Relaxed structures from a DFT study of randomly placed Sc atoms on Al sites in ScAl (Pm-3m); 6.1 per 100 lattice sites, or 12% of the Al sites

They can include metastable forms, forms that only their symmetry keeps from distorting, and reference structures, such as a clean host or a free molecule. Many lattices were held, and may come from another functional. Learned potentials proposed many of the starting structures, and made any amorphous part.

A periodic cell (93 Al and 119 Sc atoms), relaxed in PBEsol with the lattice free:
212
Lattice="0.0141 -13.5583 6.761 3.398 -6.7805 -13.5174 16.9735 3.3734 3.3835" pbc="T T T"
Sc 5.128 -8.479 -11.768
Al 3.289 -10.197 -10.171
Al 10.303 -6.901 -10.213
Al 3.315 -6.806 -10.158
Al 6.78 -10.236 -10.072
Al 13.571 -6.824 -10.126
Al 6.806 -6.84 -10.037
Al 20.195 -3.599 -10.023
Sc 5.043 -5.109 -8.566
Sc 8.624 -5.124 -8.582
Sc 8.546 -8.55 -8.503
Sc 5.005 -8.539 -8.481
Sc 15.341 -8.494 -8.483
Sc 11.909 -5.113 -8.453
Sc 5.109 -15.045 -8.432
Sc 11.919 -11.858 -8.415
Sc 5.051 -11.83 -8.386
Sc 8.576 -11.827 -8.412
Sc 11.961 -8.505 -8.43
Sc 15.277 -5.186 -8.421
Sc 18.567 -5.181 -8.317
Sc 6.813 -16.969 -6.932
Al 16.934 -3.337 -6.866
Al 3.589 -16.904 -6.834
Al 6.799 -10.06 -6.773
Al 10.264 -10.133 -6.768
Al 10.145 -6.871 -6.827
Al 3.472 -6.759 -6.812
Sc 6.799 -6.739 -6.795
Al 3.5 -3.39 -6.83
Al 13.641 -3.45 -6.754
Al 3.346 -13.516 -6.689
Al 6.806 -13.536 -6.693
Al 13.59 -13.529 -6.736
Al 3.32 -10.177 -6.734
Al 16.986 -10.212 -6.68
Al 20.228 -10.202 -6.664
Al 13.651 -10.144 -6.74
Al 13.639 -6.855 -6.739
Al 16.943 -6.855 -6.684
Sc 6.845 -3.537 -6.741
Al 10.116 -3.469 -6.698
Al 10.28 -13.494 -6.587
Sc 11.908 -1.716 -5.194
Sc 5.087 -18.714 -5.071
Sc 8.508 -15.258 -5.079
Sc 11.957 -15.318 -5.101
Sc 15.24 -15.174 -5.051
Sc 5.085 -11.827 -5.057
Sc 8.509 -11.772 -5.106
Sc 11.965 -11.762 -5.055
Sc 5.037 -8.499 -5.093
Sc 11.911 -5.188 -5.146
Sc 1.722 -5.065 -5.095
Sc 15.31 -5.091 -5.067
Sc 15.27 -1.706 -5.054
Sc 18.634 -1.714 -5.054
Sc 8.558 -18.677 -5.01
Sc 5.097 -15.207 -5.03
Sc 15.291 -11.886 -4.999
Sc 18.652 -11.907 -4.962
Sc 8.581 -8.512 -5.02
Sc 11.885 -8.482 -5.04
Sc 15.303 -8.498 -5.034
Sc 18.638 -8.474 -5.01
Sc 8.585 -5.257 -5.039
Sc 4.982 -5.088 -5
Sc 18.612 -5.069 -5.048
Al 6.917 -3.412 -3.551
Al 6.753 -6.833 -3.5
Al 13.484 -3.419 -3.476
Sc 10.14 -3.341 -3.454
Al 6.801 -16.967 -3.401
Al 13.725 -17.008 -3.387
Sc 16.988 -17.002 -3.378
Al 3.389 -16.946 -3.397
Al 10.272 -16.863 -3.41
Al 3.348 -13.53 -3.404
Al 6.932 -13.499 -3.398
Sc 10.238 -13.502 -3.356
Al 13.45 -13.539 -3.361
Al 6.782 -10.14 -3.416
Al 13.648 -10.128 -3.368
Al 13.616 -6.81 -3.413
Al 16.965 -13.68 -3.338
Al 10.212 -10.255 -3.301
Al 16.974 -10.162 -3.343
Al 3.391 -10.12 -3.334
Al 3.408 -6.829 -3.261
Al 10.242 -6.756 -3.297
Al 16.968 -6.765 -3.336
Al 16.954 -3.391 -3.338
Al 3.399 -3.303 -3.34
Sc 5.095 -15.218 -1.779
Sc 1.635 -11.765 -1.812
Sc 1.67 -5.09 -1.844
Sc 15.202 -5.075 -1.753
Sc 8.541 -15.288 -1.727
Sc 11.956 -15.341 -1.657
Sc 15.216 -15.223 -1.689
Sc 18.743 -15.209 -1.704
Sc 5.105 -11.864 -1.727
Sc 15.293 -11.87 -1.693
Sc 18.647 -11.895 -1.695
Sc 1.563 -8.489 -1.717
Sc 5.145 -8.485 -1.699
Sc 8.441 -8.462 -1.687
Sc 11.96 -8.474 -1.704
Sc 15.291 -8.469 -1.667
Sc 8.419 -5.153 -1.679
Sc 11.938 -5.105 -1.717
Sc 5.161 -5.03 -1.706
Sc 18.706 -5.038 -1.7
Sc 11.966 -1.752 -1.675
Sc 1.63 -1.69 -1.669
Sc 8.416 -1.739 -1.653
Sc 15.219 -1.698 -1.748
Sc 8.42 -11.764 -1.631
Sc 11.998 -11.779 -1.646
Sc 18.626 -8.466 -1.649
Sc 5.189 -1.81 -1.621
Al 10.198 -3.432 -0.157
Al 6.789 -13.642 -0.109
Al 3.284 -13.533 -0.123
Al 10.259 -13.499 -0.123
Al 10.228 -10.094 -0.065
Al 10.234 -6.825 -0.076
Al 16.919 -6.68 -0.115
Al 16.897 -3.409 -0.09
Al 10.238 -0.044 -0.131
Al 16.963 -13.61 -0.023
Al 13.599 -13.542 0.008
Sc 3.341 -6.767 -0.017
Al 6.709 -6.766 0.044
Al 13.589 -6.761 0.019
Al 3.254 -3.511 -0.009
Al 13.607 -3.456 0.017
Al 3.452 -0.023 0.05
Al 13.566 -0.044 0
Al 16.897 -0.048 0.028
Al 16.936 -10.188 0.086
Al 13.663 -10.109 0.06
Al 6.866 -3.404 0.103
Al 6.823 -0.1 0.139
Sc 3.32 -10.122 0.178
Al 6.635 -10.119 0.16
Sc 8.505 -15.161 1.549
Sc 8.504 -11.837 1.565
Sc 11.827 -5.09 1.615
Sc 15.27 1.695 1.576
Sc 1.718 -15.326 1.683
Sc 5.106 -15.242 1.659
Sc 5.103 -12.066 1.677
Sc 15.288 -11.914 1.682
Sc 18.665 -11.924 1.653
Sc 11.891 -11.79 1.655
Sc 11.865 -8.479 1.721
Sc 8.548 -8.449 1.659
Sc 15.322 -8.33 1.692
Sc 8.58 -5.12 1.659
Sc 15.336 -5.103 1.746
Sc 5.143 -5.006 1.726
Sc 5.059 -1.778 1.727
Sc 8.644 -1.755 1.666
Sc 15.199 -1.776 1.68
Sc 11.875 -1.741 1.681
Sc 11.836 1.572 1.67
Sc 1.62 -8.272 1.784
Sc 5.08 -8.315 1.808
Sc 1.605 -5.055 1.818
Sc 1.935 -12.09 1.876
Al 13.467 -13.576 3.315
Al 13.702 -10.138 3.278
Al 13.495 -6.699 3.333
Al 13.5 -3.497 3.339
Al 6.923 -3.389 3.349
Al 13.665 0.066 3.326
Sc 10.179 -13.599 3.407
Al 6.949 -13.511 3.376
Al 16.963 -13.515 3.389
Al 10.079 -10.26 3.408
Sc 6.699 -10.21 3.394
Al 6.911 -6.773 3.376
Al 10.22 -6.745 3.417
Al 3.41 -6.58 3.375
Al 10.237 -3.45 3.419
Al 17.034 -3.237 3.357
Sc 16.917 -0.042 3.395
Al 3.477 -13.801 3.498
Al 3.43 -10.169 3.493
Sc 17.031 -10.026 3.472
Al 17.141 -6.94 3.621
Sc 11.967 -11.804 5.038
Sc 15.273 -5.071 5.018
Sc 5.152 -12.091 5.105
Sc 15.197 -11.891 5.061
Sc 8.528 -8.457 5.131
Sc 11.89 -8.481 5.051
Sc 15.098 -8.425 5.061
Sc 5.152 -8.246 5.103
Sc 11.905 -5.095 5.149
Sc 15.162 -1.784 5.071
Sc 1.653 -12.106 5.152
Sc 8.491 -11.868 5.214
Al 16.907 -10.13 6.601
Al 6.665 -10.168 6.666
Sc 17.149 -6.854 6.704
Al 10.287 -10.181 6.779
Al 13.637 -6.751 6.817
Al 13.511 -10.135 6.904
Sc 8.532 -11.855 8.438
Sc 15.347 -8.48 8.494

A periodic cell (93 Al and 119 Sc atoms), relaxed in PBEsol with the lattice free:
212
Lattice="-3.3699 6.828 -13.5732 3.3591 -13.6169 -6.7644 -16.8282 -3.4105 -0.0036" pbc="T T T"
Al -0.009 -6.795 -20.187
Sc -8.354 -8.463 -18.658
Sc -15.118 -8.422 -18.651
Sc -11.903 -8.408 -18.679
Sc -1.737 -5.041 -18.667
Sc -5.039 -8.479 -18.583
Sc -8.478 -5.184 -18.631
Sc -4.969 -5.172 -18.61
Al -16.884 -6.855 -16.989
Al -10.111 -6.901 -16.986
Al -13.494 -6.592 -16.968
Al -10.089 -3.258 -17.019
Sc -6.778 -3.332 -17.029
Al -16.772 -3.242 -17.046
Sc -10.221 -10.153 -16.904
Al -3.224 -6.809 -16.919
Al -6.737 -6.698 -16.906
Sc 0.075 -6.746 -16.871
Al -3.457 -3.351 -16.932
Sc -13.468 -3.168 -16.899
Al -13.509 -10.165 -16.815
Sc -5.034 -8.457 -15.296
Sc -1.684 -1.652 -15.325
Sc -8.378 1.749 -15.251
Sc -15.157 -12.039 -15.241
Sc -1.663 -8.509 -15.186
Sc -8.419 -8.432 -15.201
Sc -15.175 -8.264 -15.216
Sc -11.834 -8.284 -15.247
Sc -15.221 -5.082 -15.214
Sc -11.731 -5.092 -15.225
Sc -8.466 -5.12 -15.234
Sc -4.997 -5.112 -15.218
Sc -1.716 -5.052 -15.195
Sc -18.527 -1.718 -15.218
Sc -5.026 -1.651 -15.19
Sc -5.032 1.685 -15.236
Sc -8.431 -1.687 -15.115
Sc -15.325 -1.934 -15.03
Sc -11.611 -1.876 -15.02
Sc -13.494 -10.164 -13.694
Al -10.268 -10.152 -13.725
Al 0.12 -6.783 -13.679
Sc -13.487 -0.021 -13.75
Al -16.762 0.064 -13.696
Al -3.359 -10.169 -13.6
Al -6.69 -10.148 -13.624
Al -6.727 -3.422 -13.616
Al -10.176 0.117 -13.608
Al -3.393 3.416 -13.57
Al 0.004 -10.253 -13.528
Al -6.689 -6.828 -13.506
Al -3.386 -6.835 -13.514
Al -16.944 -6.693 -13.492
Al -13.449 -3.398 -13.539
Al -3.332 -3.345 -13.541
Al -3.333 -0.012 -13.502
Al -6.719 0.06 -13.505
Al -16.911 3.388 -13.543
Al -10.027 3.383 -13.475
Al -6.7 3.411 -13.535
Al -13.453 -6.792 -13.44
Al -10.086 -6.746 -13.442
Al -17.003 -3.523 -13.428
Al -10.017 -3.509 -13.4
Al -13.514 3.359 -13.362
Sc -8.459 -11.803 -11.99
Sc -15.186 -11.925 -11.851
Sc -11.803 -11.879 -11.876
Sc -5.015 -11.868 -11.949
Sc -8.441 -8.559 -11.877
Sc -15.222 -8.459 -11.881
Sc -1.642 -8.511 -11.864
Sc -5.037 -5.061 -11.877
Sc -1.672 -5.134 -11.899
Sc -15.203 -1.737 -11.856
Sc -8.402 -1.673 -11.857
Sc -5.063 -1.706 -11.852
Sc -18.525 -1.642 -11.892
Sc -18.508 1.641 -11.867
Sc -5.018 1.734 -11.853
Sc -4.999 -8.57 -11.834
Sc -11.742 -8.515 -11.813
Sc -15.177 -5.077 -11.838
Sc -11.8 -5.078 -11.8
Sc -8.325 -5.103 -11.808
Sc -11.745 -1.707 -11.811
Sc -15.272 1.662 -11.833
Sc -11.763 1.7 -11.808
Sc -8.395 1.735 -11.807
Sc -5.043 5.08 -11.846
Sc -1.772 -1.721 -11.747
Al -13.534 -10.165 -10.279
Al -6.693 -6.862 -10.266
Al -13.499 0.039 -10.258
Al -13.413 -13.664 -10.209
Sc -6.775 -13.657 -10.207
Sc -10.038 -13.646 -10.197
Al -6.736 -10.305 -10.197
Al 0.028 -10.251 -10.183
Al -13.501 -6.809 -10.212
Al -10.085 -6.804 -10.178
Al -3.349 -6.795 -10.224
Al 0.014 -6.771 -10.164
Al -16.894 -3.379 -10.178
Al -13.505 -3.398 -10.159
Al -3.38 -3.449 -10.161
Al -0.041 -3.415 -10.176
Al -16.869 -0.085 -10.156
Al -10.077 0.031 -10.154
Al -6.694 0.044 -10.203
Al -3.37 0.058 -10.182
Al -10.087 -10.301 -10.139
Al -3.321 -10.315 -10.09
Al -10.062 -3.404 -10.149
Al -6.686 -3.37 -10.086
Al -10.169 3.429 -10.113
Al -6.7 3.409 -10.129
Al -3.389 3.448 -10.145
Sc -1.651 -8.501 -8.56
Sc -8.346 -5.144 -8.596
Sc -1.574 -11.955 -8.466
Sc -15.138 -11.937 -8.522
Sc -11.886 -11.864 -8.526
Sc -5.055 -11.91 -8.468
Sc -15.133 -8.488 -8.503
Sc -11.817 -8.516 -8.524
Sc -8.38 -8.519 -8.512
Sc -5.07 -8.48 -8.535
Sc -5.031 -5.177 -8.525
Sc -15.214 -5.127 -8.536
Sc -11.83 -5.11 -8.543
Sc -1.684 -5.105 -8.498
Sc -15.167 -1.706 -8.484
Sc -11.81 -1.679 -8.517
Sc -5 -1.651 -8.513
Sc -1.717 -1.706 -8.494
Sc -8.389 -1.624 -8.53
Sc -15.166 1.55 -8.48
Sc -11.808 1.675 -8.456
Sc -8.385 1.688 -8.462
Sc -5.057 1.688 -8.452
Sc -1.706 1.695 -8.47
Sc -11.864 -15.376 -8.447
Sc 1.693 -11.925 -8.436
Sc -8.411 -11.849 -8.41
Al -10.096 -6.735 -6.96
Al -9.998 -3.455 -6.976
Al -6.743 -13.638 -6.852
Al -10.194 -13.544 -6.9
Al -3.299 -6.892 -6.86
Al -13.54 -3.472 -6.884
Al -3.427 -3.443 -6.856
Al -13.476 -13.593 -6.771
Al -3.313 -13.556 -6.843
Al -13.526 -10.212 -6.796
Al -10.159 -10.242 -6.774
Al -6.609 -10.202 -6.779
Al -0.08 -10.17 -6.782
Al -13.504 -6.753 -6.789
Al 0.026 -6.795 -6.848
Al -16.862 -3.444 -6.821
Al -0.011 -3.412 -6.833
Al -10.131 0.01 -6.752
Al -3.328 0.015 -6.789
Al 0.037 -13.683 -6.749
Sc -3.338 -10.228 -6.701
Al -6.763 -6.636 -6.735
Sc -6.717 -3.45 -6.72
Al -6.683 -0.115 -6.698
Al -16.854 0.018 -6.749
Al -13.492 -0.043 -6.689
Sc -8.457 -8.481 -5.297
Sc -11.767 -8.422 -5.281
Sc -11.814 -1.84 -5.26
Sc -5.069 -8.379 -5.173
Sc -8.486 -1.745 -5.192
Sc -11.846 -11.892 -5.085
Sc -8.399 -11.908 -5.11
Sc -15.184 -8.486 -5.125
Sc 1.656 -8.489 -5.074
Sc -1.616 -8.41 -5.068
Sc -15.168 -5.129 -5.081
Sc -11.759 -5.064 -5.149
Sc -8.576 -5.098 -5.054
Sc -4.902 -5.141 -5.062
Sc -1.68 -5.129 -5.107
Sc -15.192 -1.78 -5.143
Sc -1.667 -1.761 -5.123
Sc -4.898 -1.73 -5.102
Sc -5.035 1.712 -5.127
Sc -1.673 1.67 -5.089
Al -6.695 -3.392 -3.534
Al 0.012 -6.769 -3.373
Al -16.868 -3.436 -3.422
Al -13.499 -3.382 -3.408
Al 0.023 -3.438 -3.361
Al -10.15 -3.199 -3.414
Sc -6.774 -0.075 -3.429
Al -3.368 -0.038 -3.394
Sc -13.257 -6.911 -3.272
Sc -6.92 -6.886 -3.301
Al -3.4 -6.913 -3.312
Al -3.273 -3.413 -3.347
Al -10.114 -6.973 -3.207
Sc -15.199 -5.099 -1.692
Sc -11.756 -4.926 -1.731
Sc -8.438 -4.898 -1.692
Sc -5.013 -1.777 -1.655
Sc -1.64 -1.695 -1.671
Sc -11.835 -1.752 -1.591
Sc -8.381 -1.795 -1.59

A periodic cell (93 Al and 119 Sc atoms), relaxed in PBEsol with the lattice free:
212
Lattice="0.01 -6.7307 13.632 -10.1531 10.1137 6.8174 -13.5392 -10.1059 -3.423" pbc="T T T"
Sc -15.096 -8.398 -1.665
Sc -11.927 -8.366 -1.685
Sc -8.549 -5.132 -1.458
Al -16.883 -6.758 -0.102
Al -10.253 -3.329 -0.072
Al -6.771 -3.421 -0.025
Al -13.599 -10.103 0.063
Al -13.505 -6.665 0.115
Al -10.322 -6.741 0.141
Sc -5.002 -1.687 1.339
Sc -8.514 -1.697 1.633
Sc -1.614 -1.629 1.634
Sc -15.242 -8.34 1.745
Sc -5.088 -5.133 1.682
Sc -18.602 -5.049 1.691
Sc -15.265 -5.003 1.723
Sc -8.502 -5.05 1.685
Sc -15.26 -1.639 1.748
Sc -11.836 -1.629 1.728
Sc -5.158 1.792 1.726
Sc -11.903 -8.465 1.758
Sc -11.857 -4.932 1.774
Al -10.179 -10.134 3.383
Al -13.525 -6.665 3.39
Al -10.203 -6.723 3.361
Al -16.953 -3.367 3.445
Al -13.562 -3.288 3.445
Al -10.077 -3.301 3.42
Sc -6.627 -3.222 3.399
Sc -3.468 -3.224 3.404
Sc -6.666 -0.096 3.385
Sc -3.503 -0.075 3.403
Al -10.011 0.007 3.422
Sc -20.278 0.104 3.365
Al -13.573 -10.072 3.452
Al -6.821 -6.671 3.452
Al -16.925 -6.65 3.468
Al -20.24 -3.306 3.463
Al -13.519 -0.041 3.473
Al -17.11 0.119 3.455
Al -6.841 3.343 3.459
Al -10.07 3.367 3.458
Sc -11.891 -11.783 5.021
Sc -15.25 -11.812 5.095
Sc -8.502 -8.488 5.053
Sc -11.836 -8.363 5.08
Sc -15.201 -8.335 5.09
Sc -5.02 -5.096 5.101
Sc -15.213 -5.003 5.135
Sc -11.845 -5.016 5.099
Sc -8.529 -5.042 5.076
Sc -22.066 -1.701 5.127
Sc -11.79 -1.666 5.115
Sc -15.29 -1.649 5.138
Sc -15.201 1.637 5.135
Sc -11.815 1.684 5.096
Sc -11.826 5.011 5.051
Sc -18.616 -5.031 5.179
Sc -18.606 -1.665 5.188
Sc -8.454 -1.667 5.219
Sc -1.649 -1.664 5.19
Sc -8.465 1.696 5.187
Sc -5.036 1.796 5.167
Sc -15.149 5.045 5.154
Sc -8.418 5.066 5.167
Sc -18.688 1.696 5.306
Sc -5.104 -1.633 5.453
Al -13.512 -13.593 6.648
Al -10.257 -10.16 6.745
Al -16.864 -10.054 6.723
Al -13.522 -10.068 6.698
Al -16.88 -6.716 6.83
Al -13.531 -6.708 6.808
Al -10.113 -6.696 6.766
Al -6.783 -3.543 6.804
Al -20.347 -3.358 6.824
Al -10.174 -3.368 6.839
Al -3.333 -3.404 6.753
Al -13.506 -3.333 6.791
Al -20.416 -0.002 6.784
Al -13.491 -0.004 6.815
Al -6.769 0.118 6.849
Al -3.332 0.082 6.845
Al -16.872 3.327 6.776
Al -13.46 3.358 6.824
Al -10.167 3.397 6.822
Al -10.193 6.653 6.817
Sc -6.7 -6.83 6.854
Al -16.915 -3.358 6.864
Al -16.905 0.018 6.911
Al -10.175 0.018 6.87
Al -6.747 3.408 6.88
Al -13.413 6.598 6.9
Sc -11.897 -11.829 8.428
Sc -15.159 -11.725 8.413
Sc -8.598 -8.469 8.379
Sc -18.585 -8.448 8.443
Sc -11.854 -8.417 8.448
Sc -1.733 -5.086 8.445
Sc -15.208 -8.454 8.496
Sc -18.638 -5.059 8.479
Sc -11.841 -5.054 8.522
Sc -15.191 -5.027 8.504
Sc -22.05 -1.704 8.53
Sc -18.681 -1.678 8.468
Sc -15.174 -1.696 8.515
Sc -11.85 -1.695 8.526
Sc -8.418 -1.681 8.461
Sc -5.061 -1.694 8.538
Sc -18.652 1.72 8.518
Sc -15.185 1.703 8.525
Sc -11.829 1.683 8.546
Sc -8.473 1.73 8.517
Sc -8.454 5.086 8.541
Sc -8.523 -5.039 8.551
Sc -5.011 -5.024 8.581
Sc -5.062 1.727 8.558
Sc -11.78 5.007 8.579
Sc -4.938 -8.287 8.736
Al -20.269 -6.788 10.122
Al -16.928 -6.762 10.133
Al -13.523 -6.758 10.148
Al -6.886 -6.816 10.111
Al -16.97 -3.378 10.127
Al -16.966 -0.02 10.075
Al -13.643 -13.368 10.224
Al -10.037 -13.448 10.23
Al -16.935 -10.211 10.197
Sc -10.031 -10.237 10.212
Sc -6.85 -10.175 10.161
Al -13.435 -10.121 10.186
Al -10.14 -6.856 10.208
Al -20.287 -3.343 10.215
Al -10.127 -3.313 10.189
Al -6.817 -3.334 10.221
Al -10.107 -0.017 10.168
Al -6.814 0.016 10.186
Al -13.49 3.425 10.206
Al -10.089 3.364 10.232
Al -3.168 -6.667 10.315
Al -3.33 -3.398 10.325
Al -13.512 -3.349 10.29
Al -13.496 -0.015 10.259
Al -6.809 3.365 10.252
Al -10.245 6.743 10.257
Sc -15.245 1.666 11.722
Sc -21.916 -5.119 11.817
Sc -15.235 -5.098 11.798
Sc -11.813 -5.082 11.829
Sc -5.149 -5.12 11.829
Sc -15.332 -1.675 11.813
Sc -5.044 -1.627 11.811
Sc -11.887 -11.81 11.944
Sc -18.621 -8.411 11.891
Sc -15.201 -8.436 11.852
Sc -11.888 -8.394 11.906
Sc -5.007 -8.383 11.945
Sc -18.614 -5.101 11.867
Sc -8.492 -5.022 11.911
Sc -1.566 -4.978 11.949
Sc -18.554 -1.658 11.884
Sc -11.801 -1.655 11.879
Sc -8.488 -1.665 11.946
Sc -11.784 1.711 11.89
Sc -8.475 1.654 11.938
Sc -8.471 5.069 11.947
Sc -15.186 -11.707 11.972
Sc -8.433 -8.383 11.997
Sc -11.798 4.988 11.966
Al -20.364 -3.351 13.421
Al -16.872 -6.775 13.545
Al -6.644 -3.304 13.528
Al -16.9 -10.044 13.619
Al -13.533 -6.659 13.597
Al -10.174 -6.703 13.607
Al -16.786 -3.474 13.57
Al -10.279 -3.381 13.599
Sc -3.386 -3.38 13.627
Sc -13.555 -3.337 13.614
Al -10.233 0 13.637
Al -6.71 -0.024 13.571
Al -13.631 3.237 13.592
Al -13.525 -10.039 13.68
Al -20.44 -6.785 13.706
Al -6.816 -6.653 13.693
Al -3.328 -6.486 13.657
Sc -13.648 -0.011 13.664
Al -16.758 0.178 13.684
Al -10.113 3.335 13.709
Al -10.16 6.705 13.672
Sc -18.643 -1.746 15.016
Sc -18.623 -5.048 15.12
Sc -18.57 -8.419 15.306
Sc -8.479 -4.959 15.279
Sc -21.97 -4.869 15.324
Sc -15.283 -1.771 15.325
Sc -8.452 -1.689 15.283
Sc -8.389 1.62 15.27
Sc -15.233 -5.168 15.376
Sc -11.809 -5.081 15.404
Sc -11.759 -1.706 15.424
Sc -5.111 -1.652 15.404
Sc -11.818 1.691 15.355
Al -23.555 -6.705 16.895
Al -13.595 -3.405 16.975
Al -13.565 -0.051 16.973
Sc -17.072 -3.324 17.064
Al -6.767 0.006 17.057
Al -10.093 0.081 17.065
Sc -10.058 3.371 17.107
Sc -11.883 1.637 18.813
Sc -8.423 1.571 18.826
